Relaxed surfaces of Hg5Te4Se (R3m)

Miller indices refer to the conventional cell with roughly a = 4.7 Å, c = 56.9 Å. A slab's termination, or an adsorbate's site, needn't be the most stable one. Unless it was free, the lattice is the bulk crystal's, which may come from another functional.

A (11-23) slab (25 Hg, 5 Se and 20 Te atoms), relaxed in r2SCAN+rVV10 with the first 18 atoms held:
50
Lattice="7.9046 0 0 -1.3174 18.7471 0 0 0 25.2393" pbc="T T F"
Hg 3.952 10.645 10.732
Te 1.317 11.627 10.852
Hg 1.317 14.422 11.195
Te 6.587 15.397 11.315
Se 5.27 0.19 11.749
Hg 6.587 18.211 11.66
Hg 5.27 2.835 12.073
Te 2.635 3.799 12.191
Hg 2.635 6.59 12.534
Te 0 7.574 12.654
Hg 0 10.368 12.997
Te 5.27 11.349 13.117
Hg 5.27 14.144 13.46
Te 2.635 15.119 13.58
Hg 2.635 17.934 13.925
Se 0 18.66 14.014
Hg 1.317 2.557 14.338
Te 6.587 3.522 14.456
Te 2.415 4.301 7.325
Se 5.156 0.704 7.359
Te -0.136 8.08 7.773
Hg 4.767 3.224 8.173
Te 5.082 11.723 8.342
Hg 7.376 0.55 8.375
Hg 2.239 6.849 8.466
Te 2.452 15.383 8.756
Hg -0.392 10.58 8.965
Hg 4.892 14.225 9.467
Hg 3.008 17.905 9.523
Se 1.545 0.493 9.697
Hg 1.424 3.254 9.726
Te 6.624 4.159 9.965
Hg 6.719 7.049 10.145
Te 3.975 7.818 10.366
Hg 6.618 6.334 14.93
Te 3.975 7.371 14.861
Te 1.315 11.388 15.308
Hg 3.857 10.225 15.378
Hg 6.063 17.382 15.484
Hg 4.731 2.179 16.004
Te 6.469 14.706 15.965
Hg 1.322 14.498 16.094
Se 3.796 18.371 16.254
Hg 2.254 5.872 16.4
Hg -0.185 9.653 16.757
Te 2.363 3.161 16.911
Te -0.106 6.965 17.385
Te 5.187 10.35 17.849
Hg 4.344 12.893 17.846
Te 2.837 15.004 18.275

A (11-23) slab (25 Hg, 5 Se and 20 Te atoms), relaxed in r2SCAN+rVV10 with the first 18 atoms held:
50
Lattice="7.9046 0 0 -1.3174 18.7471 0 0 0 25.2418" pbc="T T F"
Hg 5.27 2.835 10.736
Te 2.635 3.799 10.854
Hg 2.635 6.59 11.197
Te 0 7.574 11.317
Hg 0 10.368 11.66
Te 5.27 11.349 11.78
Hg 5.27 14.144 12.123
Te 2.635 15.119 12.242
Hg 2.635 17.934 12.588
Se 0 18.66 12.677
Hg 1.317 2.557 13.001
Te 6.587 3.522 13.119
Hg 6.587 6.313 13.461
Te 3.952 7.296 13.582
Hg 3.952 10.09 13.925
Te 1.317 11.071 14.045
Hg 1.317 13.866 14.388
Te 6.587 14.842 14.507
Te 5.013 11.822 7.014
Te 2.408 15.673 7.43
Hg -0.51 11.665 8.1
Hg 4.733 14.408 8.11
Se 1.291 0.356 8.155
Te 6.37 3.902 8.329
Te 3.797 7.61 8.775
Hg 2.301 18.115 8.802
Hg 0.859 2.789 9.011
Hg 4.366 10.198 9.389
Hg 6.211 6.406 9.461
Te 1.614 11.6 9.645
Hg 1.441 14.479 9.783
Te 6.599 15.313 9.938
Hg -1.179 18.144 10.325
Se 5.38 0.155 10.523
Se 4.005 18.529 14.782
Hg 6.566 17.659 14.887
Te 2.659 3.648 15.265
Hg 5.164 2.443 15.389
Hg -0.52 9.616 15.618
Te -0.126 6.904 15.97
Hg 4.791 13.347 16.021
Hg 2.626 6.701 16.104
Hg 2.291 17.171 16.222
Te 5.008 10.661 16.504
Hg 1.077 2.008 16.715
Te 2.444 14.512 16.901
Se 0.014 18.174 17.072
Hg 5.672 5.075 17.839
Te 6.491 2.519 17.867
Te 4.168 7.192 18.272

A (0 1 -1 17) slab (25 Hg, 5 Se and 20 Te atoms), relaxed in r2SCAN+rVV10 with the first 18 atoms held:
50
Lattice="4.5637 0 0 2.2818 29.1177 0 0 0 26.4123" pbc="T T F"
Hg 2.282 17.505 11.248
Te 4.564 19.152 11.168
Te 4.564 12.668 11.61
Hg 2.282 11.034 11.705
Se 4.564 6.292 12.181
Hg 2.282 4.811 12.461
Te 2.282 29.077 12.806
Hg 4.564 27.435 12.892
Hg 4.564 20.951 13.333
Te 2.282 22.596 13.251
Te 2.282 16.112 13.694
Hg 4.564 14.465 13.773
Te 2.282 9.629 14.136
Hg 4.564 7.994 14.231
Se 2.282 3.252 14.707
Hg 4.564 1.771 14.986
Te 4.564 26.037 15.331
Hg 2.282 24.395 15.417
Se 4.564 12.28 7.42
Te 4.564 6.133 7.471
Te 2.282 28.792 7.926
Hg 2.282 11.294 8.146
Te 2.282 22.403 8.329
Hg 2.282 4.906 8.413
Te 2.282 15.938 8.941
Hg 4.564 27.548 8.874
Hg 4.564 14.345 9.239
Hg 4.564 21.126 9.258
Hg 4.564 7.708 9.792
Se 2.282 9.156 9.817
Hg 4.564 1.265 10.211
Te 2.282 2.927 10.352
Hg 2.282 23.859 10.695
Te 4.564 25.576 10.797
Te 4.564 19.44 15.724
Hg 2.282 17.731 16.027
Te 4.564 12.956 16.186
Hg 2.282 11.271 16.463
Te 4.564 6.494 16.614
Hg 4.564 28.308 16.823
Hg 2.282 4.862 16.858
Hg 4.564 21.734 17.244
Se 4.564 0.423 17.363
Hg 4.564 15.172 17.814
Te 2.282 23.143 17.952
Hg 4.564 8.713 18.261
Te 2.282 16.564 18.562
Hg 4.564 2.588 18.865
Te 2.282 10.072 19.005
Te 2.282 3.905 19.54

A (0 1 -1 17) slab (25 Hg, 5 Se and 20 Te atoms), relaxed in r2SCAN+rVV10 with the first 18 atoms held:
50
Lattice="4.5637 0 0 2.2818 29.1177 0 0 0 26.5257" pbc="T T F"
Te 2.282 4.356 11.297
Hg 4.564 2.711 11.378
Te 4.564 26.99 11.739
Hg 2.282 25.343 11.819
Te 4.564 20.507 12.181
Hg 2.282 18.872 12.276
Se 4.564 14.13 12.752
Hg 2.282 12.649 13.032
Te 4.564 7.797 13.376
Hg 2.282 6.156 13.463
Te 4.564 1.316 13.822
Hg 4.564 28.789 13.904
Hg 4.564 22.303 14.344
Te 2.282 23.95 14.265
Te 2.282 17.467 14.707
Hg 4.564 15.832 14.802
Se 2.282 11.09 15.278
Hg 4.564 9.609 15.557
Te 4.564 26.927 7.072
Se 4.564 19.877 7.823
Hg 2.282 25.683 7.902
Te 4.564 13.956 8.005
Te 4.564 7.604 8.453
Hg 2.282 18.896 8.65
Hg 2.282 12.71 8.974
Te 4.564 1.168 9.09
Hg 2.282 6.331 9.386
Hg 4.564 28.681 9.361
Hg 4.564 21.851 9.605
Te 2.282 23.497 9.653
Hg 4.564 15.477 10.328
Se 2.282 16.937 10.446
Hg 4.564 9.054 10.823
Te 2.282 10.773 10.929
Te 2.282 4.722 15.903
Hg 4.564 2.984 16.13
Te 4.564 27.28 16.314
Hg 2.282 25.609 16.598
Hg 2.282 13.119 16.788
Te 4.564 20.817 16.753
Hg 2.282 19.171 16.97
Hg 2.282 7.121 17.298
Te 4.564 14.523 17.427
Hg 2.282 0.397 17.925
Se 4.564 8.369 17.877
Hg 4.564 23.036 18.397
Te 4.564 1.784 18.663
Hg 4.564 16.849 18.961
Te 2.282 24.399 19.134
Te 2.282 18.17 19.641

A (0 1 -1 23) slab (25 Hg, 5 Se and 20 Te atoms), relaxed in r2SCAN+rVV10 with the first 19 atoms held:
50
Lattice="4.5637 0 0 2.2818 35.5582 0 0 0 24.3193" pbc="T T F"
Hg 4.564 24.478 10.352
Te 2.282 26.118 10.505
Hg 4.564 30.959 10.837
Te 2.282 32.596 10.985
Hg 2.282 1.889 11.332
Se 4.564 3.395 11.266
Hg 2.282 8.157 11.469
Te 4.564 9.788 11.607
Hg 2.282 14.628 11.935
Te 4.564 16.269 12.09
Hg 2.282 21.11 12.421
Te 4.564 22.75 12.573
Hg 2.282 27.591 12.905
Te 4.564 29.228 13.053
Se 2.282 0.027 13.335
Hg 2.282 34.08 13.401
Hg 4.564 4.789 13.537
Te 2.282 6.42 13.675
Hg 4.564 11.26 14.003
Se 4.564 10.015 7.114
Te 4.564 16.774 7.219
Hg 2.282 8.961 7.741
Te 4.564 23.303 7.768
Hg 2.282 15.416 7.918
Te 4.564 29.799 8.263
Hg 2.282 21.92 8.46
Te 2.282 0.742 8.748
Hg 2.282 28.397 8.953
Se 2.282 6.671 9.143
Hg 4.564 11.526 9.331
Te 2.282 13.145 9.506
Hg 2.282 34.895 9.462
Hg 4.564 5.511 9.786
Hg 4.564 17.97 9.774
Te 2.282 19.625 10.013
Te 2.282 12.871 14.104
Hg 4.564 17.637 14.646
Te 2.282 19.293 14.583
Hg 4.564 31.422 14.778
Hg 4.564 24.446 14.964
Hg 2.282 1.981 15.055
Te 2.282 26.051 15.221
Hg 2.282 8.484 15.531
Se 2.282 32.54 15.536
Te 4.564 3.261 15.913
Hg 2.282 14.835 16.056
Te 4.564 9.731 16.407
Hg 2.282 21.427 16.38
Te 4.564 16.054 16.975
Te 4.564 22.668 17.231

A (0 1 -1 23) slab (25 Hg, 5 Se and 20 Te atoms), relaxed in r2SCAN+rVV10 with the first 19 atoms held:
50
Lattice="4.5637 0 0 2.2818 35.5582 0 0 0 24.2697" pbc="T T F"
Hg 2.282 33.346 10.297
Te 4.564 34.987 10.452
Hg 4.564 4.27 10.782
Te 2.282 5.91 10.935
Hg 4.564 10.752 11.266
Te 2.282 12.388 11.414
Se 2.282 18.746 11.696
Hg 4.564 17.24 11.762
Hg 4.564 23.508 11.898
Te 2.282 25.139 12.037
Hg 4.564 29.978 12.365
Te 2.282 31.62 12.52
Hg 2.282 0.902 12.85
Te 4.564 2.542 13.003
Hg 2.282 7.384 13.335
Te 4.564 9.021 13.483
Hg 2.282 13.872 13.83
Se 4.564 15.378 13.764
Hg 2.282 20.14 13.967
Te 2.282 19.59 6.905
Hg 4.564 18.267 7.574
Se 2.282 25.186 7.611
Te 2.282 32.183 7.708
Te 4.564 3.12 8.211
Hg 4.564 24.1 8.259
Hg 4.564 30.794 8.383
Te 4.564 9.611 8.692
Hg 2.282 1.706 8.903
Te 4.564 15.939 9.115
Hg 2.282 8.2 9.404
Hg 2.282 20.494 9.621
Hg 2.282 26.85 9.707
Hg 2.282 14.539 9.79
Se 4.564 21.901 9.758
Te 4.564 28.479 9.912
Te 4.564 21.75 14.081
Te 4.564 28.139 14.504
Hg 2.282 26.472 14.59
Hg 4.564 4.606 14.83
Hg 2.282 33.319 14.934
Hg 4.564 11.205 15.23
Te 4.564 34.922 15.165
Hg 4.564 17.341 15.508
Te 2.282 5.889 15.729
Se 2.282 12.317 15.957
Hg 4.564 23.705 16.037
Hg 4.564 30.272 16.3
Te 2.282 18.587 16.354
Te 2.282 24.938 16.946
Te 2.282 31.51 17.165

A (11-26) slab (25 Hg, 5 Se and 20 Te atoms), relaxed in r2SCAN+rVV10 with the first 19 atoms held:
50
Lattice="7.9046 0 0 2.6349 19.1592 0 0 0 25.0709" pbc="T T F"
Hg 5.27 14.383 10.653
Te 2.635 15.338 10.887
Hg 6.587 6.449 11.056
Te 3.952 7.411 11.292
Hg 2.635 18.091 11.562
Se 7.905 18.802 11.737
Hg 3.952 10.145 11.963
Te 9.222 11.105 12.198
Hg 5.27 2.23 12.371
Te 2.635 3.174 12.603
Hg 9.222 13.84 12.869
Te 6.587 14.794 13.103
Hg 2.635 5.905 13.272
Te 7.905 6.868 13.509
Hg 6.587 17.548 13.779
Se 3.952 18.258 13.953
Hg 7.905 9.601 14.179
Te 5.27 10.561 14.414
Hg 1.317 1.687 14.587
Se 5.173 0.567 7.365
Te 8.97 12.073 7.528
Te 2.416 4.188 7.795
Te 6.329 15.657 8.315
Hg 7.387 0.339 8.384
Hg 4.76 2.977 8.435
Hg 3.451 11.773 8.561
Te 7.725 7.727 8.742
Hg 8.734 14.479 8.976
Hg 2.26 6.531 9.303
Hg 6.93 18.057 9.425
Se 1.541 0.159 9.717
Hg 8.329 10.189 9.73
Hg 1.465 2.904 10.102
Te 5.566 11.566 10.095
Te 6.613 3.694 10.324
Te 6.712 2.991 14.675
Hg 10.021 16.748 15.251
Hg 5.33 13.428 15.388
Te 2.581 14.036 15.354
Te 3.807 6.127 15.831
Hg 3.523 8.88 15.753
Hg 6.56 5.892 15.899
Hg 5.084 1.267 15.956
Se 7.826 17.812 16.089
Te 9.002 9.687 16.794
Hg 8.409 12.31 16.924
Te 2.566 1.582 17.123
Hg 1.678 4.083 17.452
Te 6.684 14.194 17.604
Te 8.025 6.075 18.167
